Relaxed structures from a DFT study of Si(CH3)2(OC(CH3)(CHC(CH3)(O))) adsorbed on Ir(111)

They can include metastable forms and reference structures, such as a clean host or a free molecule. Learned potentials proposed many of the starting structures, and made any amorphous part.

A slab (C7H13Ir150O2Si), relaxed in rev-vdW-DF2 with the first 100 atoms held:
173
Lattice="13.643 0 0 -6.8215 11.8152 0 0 0 30" pbc="T T F"
Ir 1.364 0.788 6
Ir 4.093 0.788 6
Ir 6.821 0.788 6
Ir 9.55 0.788 6
Ir 12.279 0.788 6
Ir 0 3.151 6
Ir 2.729 3.151 6
Ir 5.457 3.151 6
Ir 8.186 3.151 6
Ir 10.914 3.151 6
Ir -1.364 5.514 6
Ir 1.364 5.514 6
Ir 4.093 5.514 6
Ir 6.822 5.514 6
Ir 9.55 5.514 6
Ir -2.729 7.877 6
Ir 0 7.877 6
Ir 2.729 7.877 6
Ir 5.457 7.877 6
Ir 8.186 7.877 6
Ir -4.093 10.24 6
Ir -1.364 10.24 6
Ir 1.364 10.24 6
Ir 4.093 10.24 6
Ir 6.822 10.24 6
Ir 0 0 8.228
Ir 2.729 0 8.228
Ir 5.457 0 8.228
Ir 8.186 0 8.228
Ir 10.914 0 8.228
Ir -1.364 2.363 8.228
Ir 1.364 2.363 8.228
Ir 4.093 2.363 8.228
Ir 6.822 2.363 8.228
Ir 9.55 2.363 8.228
Ir -2.729 4.726 8.228
Ir 0 4.726 8.228
Ir 2.729 4.726 8.228
Ir 5.457 4.726 8.228
Ir 8.186 4.726 8.228
Ir -4.093 7.089 8.228
Ir -1.364 7.089 8.228
Ir 1.364 7.089 8.228
Ir 4.093 7.089 8.228
Ir 6.821 7.089 8.228
Ir -5.457 9.452 8.228
Ir -2.729 9.452 8.228
Ir 0 9.452 8.228
Ir 2.729 9.452 8.228
Ir 5.457 9.452 8.228
Ir 0 1.575 10.456
Ir 2.729 1.575 10.456
Ir 5.457 1.575 10.456
Ir 8.186 1.575 10.456
Ir 10.914 1.575 10.456
Ir -1.364 3.938 10.456
Ir 1.364 3.938 10.456
Ir 4.093 3.938 10.456
Ir 6.822 3.938 10.456
Ir 9.55 3.938 10.456
Ir -2.729 6.301 10.456
Ir 0 6.301 10.456
Ir 2.729 6.301 10.456
Ir 5.457 6.301 10.456
Ir 8.186 6.301 10.456
Ir -4.093 8.665 10.456
Ir -1.364 8.665 10.456
Ir 1.364 8.665 10.456
Ir 4.093 8.665 10.456
Ir 6.821 8.665 10.456
Ir -5.457 11.027 10.456
Ir -2.729 11.027 10.456
Ir 0 11.027 10.456
Ir 2.729 11.027 10.456
Ir 5.457 11.027 10.456
Ir 1.364 0.788 12.684
Ir 4.093 0.788 12.684
Ir 6.821 0.788 12.684
Ir 9.55 0.788 12.684
Ir 12.279 0.788 12.684
Ir 0 3.151 12.684
Ir 2.729 3.151 12.684
Ir 5.457 3.151 12.684
Ir 8.186 3.151 12.684
Ir 10.914 3.151 12.684
Ir -1.364 5.514 12.684
Ir 1.364 5.514 12.684
Ir 4.093 5.514 12.684
Ir 6.822 5.514 12.684
Ir 9.55 5.514 12.684
Ir -2.729 7.877 12.684
Ir 0 7.877 12.684
Ir 2.729 7.877 12.684
Ir 5.457 7.877 12.684
Ir 8.186 7.877 12.684
Ir -4.093 10.24 12.684
Ir -1.364 10.24 12.684
Ir 1.364 10.24 12.684
Ir 4.093 10.24 12.684
Ir 6.822 10.24 12.684
Ir 2.721 -0.001 14.912
Ir 5.465 0.003 14.897
Ir 8.193 0 14.897
Ir -1.355 2.347 14.924
Ir 1.355 2.354 14.917
Ir 4.093 2.366 14.893
Ir 6.827 2.364 14.898
Ir 9.562 2.355 14.907
Ir -2.723 4.721 14.901
Ir 0.004 4.72 14.9
Ir 2.729 4.726 14.902
Ir 5.458 4.732 14.896
Ir 8.189 4.728 14.896
Ir -4.093 7.09 14.896
Ir -1.361 7.087 14.9
Ir 1.368 7.092 14.906
Ir 4.095 7.099 14.908
Ir 6.822 7.097 14.902
Ir -5.459 9.47 14.931
Ir -2.727 9.454 14.896
Ir 0.008 9.454 14.898
Ir 2.736 9.457 14.897
Ir 5.457 9.464 14.91
Ir 4.101 11.804 14.92
Ir 6.82 11.813 14.946
Ir 2.761 1.615 17.058
Ir 5.454 1.581 17.081
Ir 8.169 1.595 17.072
Ir 10.89 1.605 17.079
Ir 4.101 3.948 17.085
Ir 6.818 3.949 17.082
Ir -1.361 3.956 17.087
Ir 1.367 3.957 17.09
Ir 9.542 3.954 17.082
Ir -2.726 6.3 17.085
Ir -0.001 6.302 17.087
Ir 2.728 6.303 17.09
Ir 5.459 6.305 17.088
Ir 8.186 6.303 17.086
Ir -4.077 8.646 17.078
Ir 6.817 8.648 17.082
Ir -1.363 8.664 17.084
Ir 1.358 8.658 17.08
Ir 4.086 8.659 17.084
Ir -5.426 11.01 17.145
Ir -2.696 11.025 17.069
Ir -0.011 11.029 17.082
Ir -0.008 1.573 17.202
Ir 2.696 11.03 17.164
Ir 5.448 11.029 17.202
O -5.101 11.418 19.209
C -0.26 0.936 19.267
C 5.56 11.582 19.277
Si 2.804 11.42 19.507
O 11.161 0.326 19.723
C 1.098 0.609 19.677
H -0.671 1.79 19.821
H 8.581 1.876 19.84
H 6.888 9.943 19.884
H 3.11 8.968 20.097
H 5.162 9.611 20.088
C 5.927 10.391 20.162
H 7.461 0.559 20.279
C 8.512 0.883 20.312
H 1.63 2.485 20.542
H 1.505 9.598 20.508
C 2.582 9.838 20.509
C 1.778 1.412 20.739
H 2.848 1.179 20.783
H 5.975 10.729 21.215
H 8.812 0.991 21.369
H 2.899 9.996 21.554
H 1.309 1.193 21.713

A slab (C7H13Ir150O2Si), relaxed in rev-vdW-DF2 with the first 100 atoms held:
173
Lattice="13.643 0 0 -6.8215 11.8152 0 0 0 30" pbc="T T F"
Ir 1.364 0.788 6
Ir 4.093 0.788 6
Ir 6.821 0.788 6
Ir 9.55 0.788 6
Ir 12.279 0.788 6
Ir 0 3.151 6
Ir 2.729 3.151 6
Ir 5.457 3.151 6
Ir 8.186 3.151 6
Ir 10.914 3.151 6
Ir -1.364 5.514 6
Ir 1.364 5.514 6
Ir 4.093 5.514 6
Ir 6.822 5.514 6
Ir 9.55 5.514 6
Ir -2.729 7.877 6
Ir 0 7.877 6
Ir 2.729 7.877 6
Ir 5.457 7.877 6
Ir 8.186 7.877 6
Ir -4.093 10.24 6
Ir -1.364 10.24 6
Ir 1.364 10.24 6
Ir 4.093 10.24 6
Ir 6.822 10.24 6
Ir 0 0 8.228
Ir 2.729 0 8.228
Ir 5.457 0 8.228
Ir 8.186 0 8.228
Ir 10.914 0 8.228
Ir -1.364 2.363 8.228
Ir 1.364 2.363 8.228
Ir 4.093 2.363 8.228
Ir 6.822 2.363 8.228
Ir 9.55 2.363 8.228
Ir -2.729 4.726 8.228
Ir 0 4.726 8.228
Ir 2.729 4.726 8.228
Ir 5.457 4.726 8.228
Ir 8.186 4.726 8.228
Ir -4.093 7.089 8.228
Ir -1.364 7.089 8.228
Ir 1.364 7.089 8.228
Ir 4.093 7.089 8.228
Ir 6.821 7.089 8.228
Ir -5.457 9.452 8.228
Ir -2.729 9.452 8.228
Ir 0 9.452 8.228
Ir 2.729 9.452 8.228
Ir 5.457 9.452 8.228
Ir 0 1.575 10.456
Ir 2.729 1.575 10.456
Ir 5.457 1.575 10.456
Ir 8.186 1.575 10.456
Ir 10.914 1.575 10.456
Ir -1.364 3.938 10.456
Ir 1.364 3.938 10.456
Ir 4.093 3.938 10.456
Ir 6.822 3.938 10.456
Ir 9.55 3.938 10.456
Ir -2.729 6.301 10.456
Ir 0 6.301 10.456
Ir 2.729 6.301 10.456
Ir 5.457 6.301 10.456
Ir 8.186 6.301 10.456
Ir -4.093 8.665 10.456
Ir -1.364 8.665 10.456
Ir 1.364 8.665 10.456
Ir 4.093 8.665 10.456
Ir 6.821 8.665 10.456
Ir -5.457 11.027 10.456
Ir -2.729 11.027 10.456
Ir 0 11.027 10.456
Ir 2.729 11.027 10.456
Ir 5.457 11.027 10.456
Ir 1.364 0.788 12.684
Ir 4.093 0.788 12.684
Ir 6.821 0.788 12.684
Ir 9.55 0.788 12.684
Ir 12.279 0.788 12.684
Ir 0 3.151 12.684
Ir 2.729 3.151 12.684
Ir 5.457 3.151 12.684
Ir 8.186 3.151 12.684
Ir 10.914 3.151 12.684
Ir -1.364 5.514 12.684
Ir 1.364 5.514 12.684
Ir 4.093 5.514 12.684
Ir 6.822 5.514 12.684
Ir 9.55 5.514 12.684
Ir -2.729 7.877 12.684
Ir 0 7.877 12.684
Ir 2.729 7.877 12.684
Ir 5.457 7.877 12.684
Ir 8.186 7.877 12.684
Ir -4.093 10.24 12.684
Ir -1.364 10.24 12.684
Ir 1.364 10.24 12.684
Ir 4.093 10.24 12.684
Ir 6.822 10.24 12.684
Ir 2.729 0.001 14.943
Ir 5.442 0.001 14.924
Ir 10.919 -0.001 14.896
Ir -1.354 2.358 14.901
Ir 1.379 2.357 14.91
Ir 4.083 2.361 14.919
Ir 6.812 2.358 14.907
Ir 9.555 2.36 14.896
Ir -2.721 4.722 14.896
Ir 0.01 4.72 14.906
Ir 2.733 4.718 14.897
Ir 5.457 4.72 14.898
Ir 8.186 4.72 14.898
Ir -4.088 7.089 14.893
Ir -1.361 7.089 14.902
Ir 1.369 7.084 14.905
Ir 4.095 7.082 14.897
Ir 6.824 7.081 14.898
Ir -5.45 9.459 14.911
Ir -2.728 9.467 14.918
Ir -0.003 9.452 14.899
Ir 2.73 9.45 14.901
Ir 5.463 9.451 14.897
Ir -6.803 11.808 14.932
Ir 1.361 11.814 14.901
Ir -0.01 1.589 17.082
Ir 5.495 1.583 17.081
Ir 8.206 1.574 17.082
Ir 10.918 1.575 17.086
Ir -1.361 3.935 17.087
Ir 1.363 3.945 17.08
Ir 6.846 3.944 17.074
Ir 9.562 3.936 17.081
Ir -2.724 6.289 17.084
Ir 0.003 6.302 17.09
Ir 2.728 6.307 17.079
Ir 5.465 6.312 17.084
Ir 8.194 6.3 17.083
Ir -4.076 8.617 17.06
Ir 6.803 8.637 17.071
Ir -1.351 8.654 17.086
Ir 1.367 8.664 17.087
Ir 4.093 8.664 17.083
Ir -5.489 11.006 17.145
Ir 0.014 11.016 17.085
Ir 2.726 11.026 17.086
Ir 5.435 11.023 17.079
Ir 2.736 1.582 17.203
Ir 4.113 3.967 17.168
Ir -2.724 11.036 17.205
O -5.293 10.523 19.21
C 3.162 1.211 19.276
C -3.15 11.573 19.265
Si 4.401 3.677 19.51
O 4.256 1.987 19.725
C -4.114 10.566 19.683
H 6.888 3.442 19.848
H -2.205 11.504 19.821
H 1.076 0.882 19.881
H 1.653 2.543 20.084
H 2.124 4.639 20.095
C 1.945 1.49 20.16
C 6.064 4.001 20.317
H 6.31 5.073 20.283
C 3.14 4.662 20.51
H 3.47 5.714 20.508
H -2.767 9.162 20.555
H -4.509 8.788 20.823
C -3.762 9.587 20.758
H 2.212 1.28 21.213
H 6.004 3.689 21.375
H 3.116 4.308 21.554
H -3.697 10.118 21.723

A slab (C7H13Ir150O2Si), relaxed in rev-vdW-DF2 with the first 100 atoms held:
173
Lattice="13.643 0 0 -6.8215 11.8152 0 0 0 30" pbc="T T F"
Ir 1.364 0.788 6
Ir 4.093 0.788 6
Ir 6.821 0.788 6
Ir 9.55 0.788 6
Ir 12.279 0.788 6
Ir 0 3.151 6
Ir 2.729 3.151 6
Ir 5.457 3.151 6
Ir 8.186 3.151 6
Ir 10.914 3.151 6
Ir -1.364 5.514 6
Ir 1.364 5.514 6
Ir 4.093 5.514 6
Ir 6.822 5.514 6
Ir 9.55 5.514 6
Ir -2.729 7.877 6
Ir 0 7.877 6
Ir 2.729 7.877 6
Ir 5.457 7.877 6
Ir 8.186 7.877 6
Ir -4.093 10.24 6
Ir -1.364 10.24 6
Ir 1.364 10.24 6
Ir 4.093 10.24 6
Ir 6.822 10.24 6
Ir 0 0 8.228
Ir 2.729 0 8.228
Ir 5.457 0 8.228
Ir 8.186 0 8.228
Ir 10.914 0 8.228
Ir -1.364 2.363 8.228
Ir 1.364 2.363 8.228
Ir 4.093 2.363 8.228
Ir 6.822 2.363 8.228
Ir 9.55 2.363 8.228
Ir -2.729 4.726 8.228
Ir 0 4.726 8.228
Ir 2.729 4.726 8.228
Ir 5.457 4.726 8.228
Ir 8.186 4.726 8.228
Ir -4.093 7.089 8.228
Ir -1.364 7.089 8.228
Ir 1.364 7.089 8.228
Ir 4.093 7.089 8.228
Ir 6.821 7.089 8.228
Ir -5.457 9.452 8.228
Ir -2.729 9.452 8.228
Ir 0 9.452 8.228
Ir 2.729 9.452 8.228
Ir 5.457 9.452 8.228
Ir 0 1.575 10.456
Ir 2.729 1.575 10.456
Ir 5.457 1.575 10.456
Ir 8.186 1.575 10.456
Ir 10.914 1.575 10.456
Ir -1.364 3.938 10.456
Ir 1.364 3.938 10.456
Ir 4.093 3.938 10.456
Ir 6.822 3.938 10.456
Ir 9.55 3.938 10.456
Ir -2.729 6.301 10.456
Ir 0 6.301 10.456
Ir 2.729 6.301 10.456
Ir 5.457 6.301 10.456
Ir 8.186 6.301 10.456
Ir -4.093 8.665 10.456
Ir -1.364 8.665 10.456
Ir 1.364 8.665 10.456
Ir 4.093 8.665 10.456
Ir 6.821 8.665 10.456
Ir -5.457 11.027 10.456
Ir -2.729 11.027 10.456
Ir 0 11.027 10.456
Ir 2.729 11.027 10.456
Ir 5.457 11.027 10.456
Ir 1.364 0.788 12.684
Ir 4.093 0.788 12.684
Ir 6.821 0.788 12.684
Ir 9.55 0.788 12.684
Ir 12.279 0.788 12.684
Ir 0 3.151 12.684
Ir 2.729 3.151 12.684
Ir 5.457 3.151 12.684
Ir 8.186 3.151 12.684
Ir 10.914 3.151 12.684
Ir -1.364 5.514 12.684
Ir 1.364 5.514 12.684
Ir 4.093 5.514 12.684
Ir 6.822 5.514 12.684
Ir 9.55 5.514 12.684
Ir -2.729 7.877 12.684
Ir 0 7.877 12.684
Ir 2.729 7.877 12.684
Ir 5.457 7.877 12.684
Ir 8.186 7.877 12.684
Ir -4.093 10.24 12.684
Ir -1.364 10.24 12.684
Ir 1.364 10.24 12.684
Ir 4.093 10.24 12.684
Ir 6.822 10.24 12.684
Ir 8.184 -0.001 14.902
Ir -1.363 2.365 14.884
Ir 1.366 2.363 14.911
Ir 4.08 2.353 14.925
Ir 6.818 2.36 14.895
Ir 9.549 2.362 14.895
Ir -2.728 4.728 14.897
Ir 0.006 4.721 14.897
Ir 2.717 4.718 14.91
Ir 5.453 4.724 14.9
Ir 8.187 4.73 14.895
Ir -4.09 7.109 14.934
Ir -1.363 7.088 14.91
Ir 1.367 7.081 14.902
Ir 4.092 7.084 14.908
Ir 6.826 7.095 14.904
Ir -5.443 9.462 14.936
Ir -2.733 9.456 14.922
Ir 0.002 9.452 14.893
Ir 2.732 9.45 14.898
Ir 5.463 9.452 14.899
Ir -6.809 11.807 14.91
Ir -4.089 11.804 14.913
Ir -1.372 11.806 14.919
Ir 4.097 11.814 14.898
Ir -0.067 1.567 17.058
Ir 2.76 1.599 17.08
Ir 5.488 1.585 17.077
Ir 8.188 1.577 17.083
Ir 10.902 1.578 17.078
Ir -1.379 3.944 17.075
Ir 6.826 3.938 17.086
Ir 9.546 3.938 17.083
Ir 4.124 3.966 17.077
Ir -2.722 6.285 17.08
Ir 0.007 6.289 17.09
Ir 2.726 6.299 17.091
Ir 5.461 6.311 17.09
Ir 8.173 6.28 17.083
Ir -4.114 8.642 17.144
Ir -1.323 8.647 17.073
Ir 1.37 8.662 17.084
Ir 4.088 8.661 17.088
Ir 6.795 8.668 17.088
Ir 0.021 11.022 17.084
Ir 2.731 11.025 17.086
Ir 5.445 11.019 17.086
Ir 1.349 3.918 17.226
Ir -2.702 11.014 17.178
Ir -5.458 11.087 17.204
C -4.785 11.652 19.148
O 2.324 1.284 19.16
O -3.861 8.701 19.241
C -3.362 11.055 19.224
Si 1.523 2.879 19.375
C -3.282 9.695 19.763
H -2.711 11.735 19.794
H -0.817 2.071 19.933
H 3.812 3.674 19.991
H -6.716 11.739 20.127
H -5.864 10.196 20.304
C -5.728 11.286 20.275
C -0.035 2.676 20.41
C 2.817 3.698 20.464
H -0.45 3.687 20.558
H 2.549 4.753 20.627
H -1.439 9.744 20.805
C -2.484 9.448 21.003
H -5.317 11.624 21.245
H -2.518 8.39 21.286
H 0.209 2.252 21.398
H 2.874 3.189 21.44
H -2.844 10.083 21.828

A slab (C7H13Ir150O2Si), relaxed in rev-vdW-DF2 with the first 100 atoms held:
173
Lattice="13.643 0 0 -6.8215 11.8152 0 0 0 30" pbc="T T F"
Ir 1.364 0.788 6
Ir 4.093 0.788 6
Ir 6.821 0.788 6
Ir 9.55 0.788 6
Ir 12.279 0.788 6
Ir 0 3.151 6
Ir 2.729 3.151 6
Ir 5.457 3.151 6
Ir 8.186 3.151 6
Ir 10.914 3.151 6
Ir -1.364 5.514 6
Ir 1.364 5.514 6
Ir 4.093 5.514 6
Ir 6.822 5.514 6
Ir 9.55 5.514 6
Ir -2.729 7.877 6
Ir 0 7.877 6
Ir 2.729 7.877 6
Ir 5.457 7.877 6
Ir 8.186 7.877 6
Ir -4.093 10.24 6
Ir -1.364 10.24 6
Ir 1.364 10.24 6
Ir 4.093 10.24 6
Ir 6.822 10.24 6
Ir 0 0 8.228
Ir 2.729 0 8.228
Ir 5.457 0 8.228
Ir 8.186 0 8.228
Ir 10.914 0 8.228
Ir -1.364 2.363 8.228
Ir 1.364 2.363 8.228
Ir 4.093 2.363 8.228
Ir 6.822 2.363 8.228
Ir 9.55 2.363 8.228
Ir -2.729 4.726 8.228
Ir 0 4.726 8.228
Ir 2.729 4.726 8.228
Ir 5.457 4.726 8.228
Ir 8.186 4.726 8.228
Ir -4.093 7.089 8.228
Ir -1.364 7.089 8.228
Ir 1.364 7.089 8.228
Ir 4.093 7.089 8.228
Ir 6.821 7.089 8.228
Ir -5.457 9.452 8.228
Ir -2.729 9.452 8.228
Ir 0 9.452 8.228
Ir 2.729 9.452 8.228
Ir 5.457 9.452 8.228
Ir 0 1.575 10.456
Ir 2.729 1.575 10.456
Ir 5.457 1.575 10.456
Ir 8.186 1.575 10.456
Ir 10.914 1.575 10.456
Ir -1.364 3.938 10.456
Ir 1.364 3.938 10.456
Ir 4.093 3.938 10.456
Ir 6.822 3.938 10.456
Ir 9.55 3.938 10.456
Ir -2.729 6.301 10.456
Ir 0 6.301 10.456
Ir 2.729 6.301 10.456
Ir 5.457 6.301 10.456
Ir 8.186 6.301 10.456
Ir -4.093 8.665 10.456
Ir -1.364 8.665 10.456
Ir 1.364 8.665 10.456
Ir 4.093 8.665 10.456
Ir 6.821 8.665 10.456
Ir -5.457 11.027 10.456
Ir -2.729 11.027 10.456
Ir 0 11.027 10.456
Ir 2.729 11.027 10.456
Ir 5.457 11.027 10.456
Ir 1.364 0.788 12.684
Ir 4.093 0.788 12.684
Ir 6.821 0.788 12.684
Ir 9.55 0.788 12.684
Ir 12.279 0.788 12.684
Ir 0 3.151 12.684
Ir 2.729 3.151 12.684
Ir 5.457 3.151 12.684
Ir 8.186 3.151 12.684
Ir 10.914 3.151 12.684
Ir -1.364 5.514 12.684
Ir 1.364 5.514 12.684
Ir 4.093 5.514 12.684
Ir 6.822 5.514 12.684
Ir 9.55 5.514 12.684
Ir -2.729 7.877 12.684
Ir 0 7.877 12.684
Ir 2.729 7.877 12.684
Ir 5.457 7.877 12.684
Ir 8.186 7.877 12.684
Ir -4.093 10.24 12.684
Ir -1.364 10.24 12.684
Ir 1.364 10.24 12.684
Ir 4.093 10.24 12.684
Ir 6.822 10.24 12.684
Ir 0.002 0.004 14.904
Ir 2.727 0.005 14.904
Ir 5.457 -0.001 14.897
Ir 8.188 -0.001 14.896
Ir -1.358 2.377 14.923
Ir 1.362 2.373 14.905
Ir 4.088 2.365 14.898
Ir 6.821 2.364 14.899
Ir 9.556 2.366 14.896
Ir -2.719 4.737 14.925
Ir 2.717 4.725 14.902
Ir 5.452 4.727 14.904
Ir 8.189 4.73 14.892
Ir -4.078 7.081 14.925
Ir -1.362 7.078 14.923
Ir 1.353 7.075 14.909
Ir 4.087 7.085 14.907
Ir 6.827 7.09 14.899
Ir -5.453 9.448 14.901
Ir -2.727 9.446 14.902
Ir 0.002 9.447 14.896
Ir 2.729 9.447 14.896
Ir 5.461 9.448 14.897
Ir 4.097 11.811 14.889
Ir -0.011 4.728 14.961
Ir 0.011 1.547 17.08
Ir 10.899 1.54 17.068
Ir 2.732 1.575 17.086
Ir 5.458 1.574 17.081
Ir 8.183 1.572 17.083
Ir -1.379 3.889 17.142
Ir 4.101 3.934 17.079
Ir 6.817 3.94 17.086
Ir 9.502 3.927 17.061
Ir 2.744 6.314 17.079
Ir 5.464 6.304 17.087
Ir 8.173 6.298 17.085
Ir -4.098 8.672 17.085
Ir -1.372 8.713 17.069
Ir 1.38 8.677 17.072
Ir 4.099 8.671 17.084
Ir 6.82 8.665 17.084
Ir -5.456 11.022 17.088
Ir -2.733 11.038 17.087
Ir 0.003 11.039 17.079
Ir 2.727 11.025 17.082
Ir 5.455 11.022 17.085
Ir 1.391 3.944 17.192
Ir -2.716 6.31 17.202
Ir 0.005 6.346 17.201
O -1.905 3.796 19.194
C -2.032 6.171 19.249
C -0.487 6.389 19.285
Si 1.372 4.278 19.567
H -0.769 8.545 19.561
C -2.389 4.838 19.725
H -2.559 6.959 19.806
H 3.207 5.966 19.917
H 0.896 7.968 19.866
O 0.163 5.375 20.001
C -0.17 7.713 19.973
H 0.014 2.247 20.123
H 3.817 4.307 20.119
C 2.957 4.969 20.313
H 1.754 1.974 20.404
C 0.938 2.707 20.502
H 9.463 5.266 20.792
C 10.376 4.665 20.919
H -0.402 7.614 21.049
H 10.119 3.61 21.068
H 2.82 5.056 21.405
H 0.804 2.94 21.572
H -2.742 5.053 21.807
